Relaxed structures: Fm-3m BaSe(100) on Fm-3m PbTe(100)

5 cells of BaSe(100) on 5 of PbTe(100), with [03-1] along [01-3]; the film is strained by −1.5% and −1.5% in the plane and +0.8% along its normal. The learned potential PET-MAD placed the film on the substrate, for up to three pairs of terminations. DFT then relaxed up to 6 Å on each side of the interface, with the rest of the substrate held and the rest of the film rigid, and the same atoms of each slab alone.

The interface (30 Ba, 35 Pb, 30 Se and 35 Te atoms), relaxed in r2SCAN+rVV10:
130
Lattice="4.6017 9.2034 0 -9.2034 4.6017 0 0 0 53.76" pbc="T T F"
Te -2.306 2.303 7.149
Te -6.907 6.905 7.149
Te -2.306 6.905 7.149
Te 2.296 6.905 7.149
Te -2.306 11.506 7.149
Pb -0.006 0.011 7.299
Pb -4.607 4.613 7.299
Pb -0.006 4.613 7.299
Pb -4.607 9.214 7.299
Pb -0.006 9.214 7.299
Pb -2.298 2.302 10.271
Pb -6.9 6.903 10.271
Pb -2.298 6.903 10.271
Pb 2.304 6.903 10.271
Pb -2.298 11.505 10.271
Te -4.602 4.597 10.37
Te 0 4.597 10.37
Te -4.602 9.199 10.37
Te 0 9.199 10.37
Te -4.602 13.801 10.37
Pb 0 0 13.664
Te -2.301 2.301 13.664
Pb -4.602 4.602 13.664
Pb 0 4.602 13.664
Te -6.902 6.902 13.664
Te -2.301 6.902 13.664
Te 2.301 6.902 13.664
Pb -4.602 9.203 13.664
Pb 0 9.203 13.664
Te -2.301 11.504 13.664
Te 0 0 16.918
Pb -2.301 2.301 16.918
Te -4.602 4.602 16.918
Te 0 4.602 16.918
Pb -6.902 6.902 16.918
Pb -2.301 6.902 16.918
Pb 2.301 6.902 16.918
Te -4.602 9.203 16.918
Te 0 9.203 16.918
Pb -2.301 11.504 16.918
Pb 0 0 20.171
Te -2.301 2.301 20.171
Pb -4.602 4.602 20.171
Pb 0 4.602 20.171
Te -6.902 6.902 20.171
Te -2.301 6.902 20.171
Te 2.301 6.902 20.171
Pb -4.602 9.203 20.171
Pb 0 9.203 20.171
Te -2.301 11.504 20.171
Te -0.006 4.577 23.405
Pb -2.299 11.476 23.407
Pb -2.263 2.325 23.529
Te -4.627 4.584 23.489
Pb -2.256 6.833 23.535
Pb 2.243 6.834 23.531
Pb -6.951 6.929 23.523
Te -4.596 9.172 23.502
Te -0.001 9.195 23.504
Te -4.616 13.766 23.489
Pb -4.653 13.623 26.535
Pb -4.756 4.649 26.553
Pb -4.442 9.113 26.561
Pb 0.088 9.336 26.585
Te -2.305 11.472 26.593
Te -2.255 2.296 26.654
Te -2.292 6.816 26.652
Te -6.924 6.917 26.654
Te 2.246 6.865 26.655
Pb 0.009 4.56 26.892
Se 0.021 4.475 29.888
Ba -0.454 1.234 30.046
Ba -3.211 4.938 30.038
Se -6.387 5.354 30.125
Ba 0.494 7.7 30.053
Ba -5.948 8.591 30.053
Se 0.905 10.869 30.128
Ba -2.285 11.369 30.149
Se -5.469 11.857 30.146
Se -2.773 8.182 30.152
Se -0.434 1.267 33.327
Se -3.177 4.917 33.326
Se 0.477 7.663 33.337
Se -5.986 8.608 33.336
Ba 0.021 4.466 33.367
Ba -6.412 5.379 33.373
Ba -2.749 8.149 33.381
Ba 0.937 10.898 33.375
Se -2.278 11.368 33.427
Ba -5.496 11.834 33.379
Ba -0.439 1.242 36.688
Se 0.021 4.463 36.688
Ba -3.2 4.923 36.688
Se -6.421 5.383 36.688
Ba 0.481 7.684 36.688
Se -2.74 8.145 36.688
Ba -5.961 8.605 36.688
Se 0.941 10.905 36.688
Ba -2.28 11.366 36.688
Se -5.501 11.826 36.688
Se -0.439 1.242 40.017
Ba 0.021 4.463 40.017
Se -3.2 4.923 40.017
Ba -6.421 5.383 40.017
Se 0.481 7.684 40.017
Ba -2.74 8.145 40.017
Se -5.961 8.605 40.017
Ba 0.941 10.905 40.017
Se -2.28 11.366 40.017
Ba -5.501 11.826 40.017
Se 0.025 4.466 43.346
Se -6.417 5.386 43.346
Se -2.736 8.147 43.346
Se 0.945 10.908 43.346
Se -5.497 11.829 43.346
Ba -0.435 1.244 43.351
Ba -3.196 4.926 43.351
Ba 0.485 7.687 43.351
Ba -5.957 8.607 43.351
Ba -2.276 11.368 43.351
Se -0.433 1.244 46.622
Ba 0.026 4.464 46.602
Se -3.194 4.925 46.622
Ba -6.417 5.384 46.602
Se 0.488 7.686 46.622
Ba -2.735 8.145 46.602
Se -5.955 8.606 46.622
Ba 0.946 10.906 46.602
Se -2.273 11.367 46.622
Ba -5.496 11.827 46.602

The strained slab of Fm-3m BaSe(100) alone (30 Ba and 30 Se atoms), relaxed in r2SCAN+rVV10:
60
Lattice="4.6017 9.2034 0 -9.2034 4.6017 0 0 0 30.24" pbc="T T F"
Se 0.027 4.464 6.849
Se -6.414 5.383 6.848
Se -2.735 8.145 6.849
Se 0.949 10.905 6.849
Se -5.495 11.826 6.848
Ba -0.435 1.239 6.868
Ba -3.195 4.922 6.869
Ba 0.486 7.682 6.868
Ba -5.955 8.602 6.869
Ba -2.274 11.365 6.868
Se -0.436 1.24 10.127
Ba 0.023 4.462 10.122
Se -3.199 4.921 10.127
Ba -6.418 5.383 10.123
Se 0.483 7.683 10.127
Ba -2.737 8.146 10.121
Se -5.959 8.605 10.128
Ba 0.944 10.904 10.122
Se -2.277 11.367 10.127
Ba -5.499 11.826 10.122
Ba -0.439 1.239 13.458
Se 0.021 4.46 13.458
Ba -3.2 4.92 13.458
Se -6.421 5.38 13.458
Ba 0.482 7.681 13.458
Se -2.74 8.141 13.458
Ba -5.961 8.601 13.458
Se 0.942 10.902 13.458
Ba -2.279 11.362 13.458
Se -5.501 11.822 13.458
Se -0.439 1.239 16.788
Ba 0.021 4.46 16.788
Se -3.2 4.92 16.788
Ba -6.421 5.38 16.788
Se 0.482 7.681 16.788
Ba -2.74 8.141 16.788
Se -5.961 8.601 16.788
Ba 0.942 10.902 16.788
Se -2.279 11.362 16.788
Ba -5.501 11.822 16.788
Ba -0.435 1.241 20.121
Se 0.025 4.463 20.117
Ba -3.196 4.923 20.121
Se -6.417 5.383 20.117
Ba 0.485 7.684 20.121
Se -2.736 8.144 20.117
Ba -5.957 8.604 20.121
Se 0.945 10.905 20.117
Ba -2.276 11.365 20.121
Se -5.497 11.825 20.117
Se -0.433 1.24 23.392
Ba 0.026 4.46 23.372
Se -3.194 4.922 23.392
Ba -6.417 5.381 23.372
Se 0.488 7.683 23.392
Ba -2.735 8.142 23.372
Se -5.955 8.603 23.392
Ba 0.946 10.903 23.372
Se -2.273 11.364 23.392
Ba -5.496 11.823 23.372
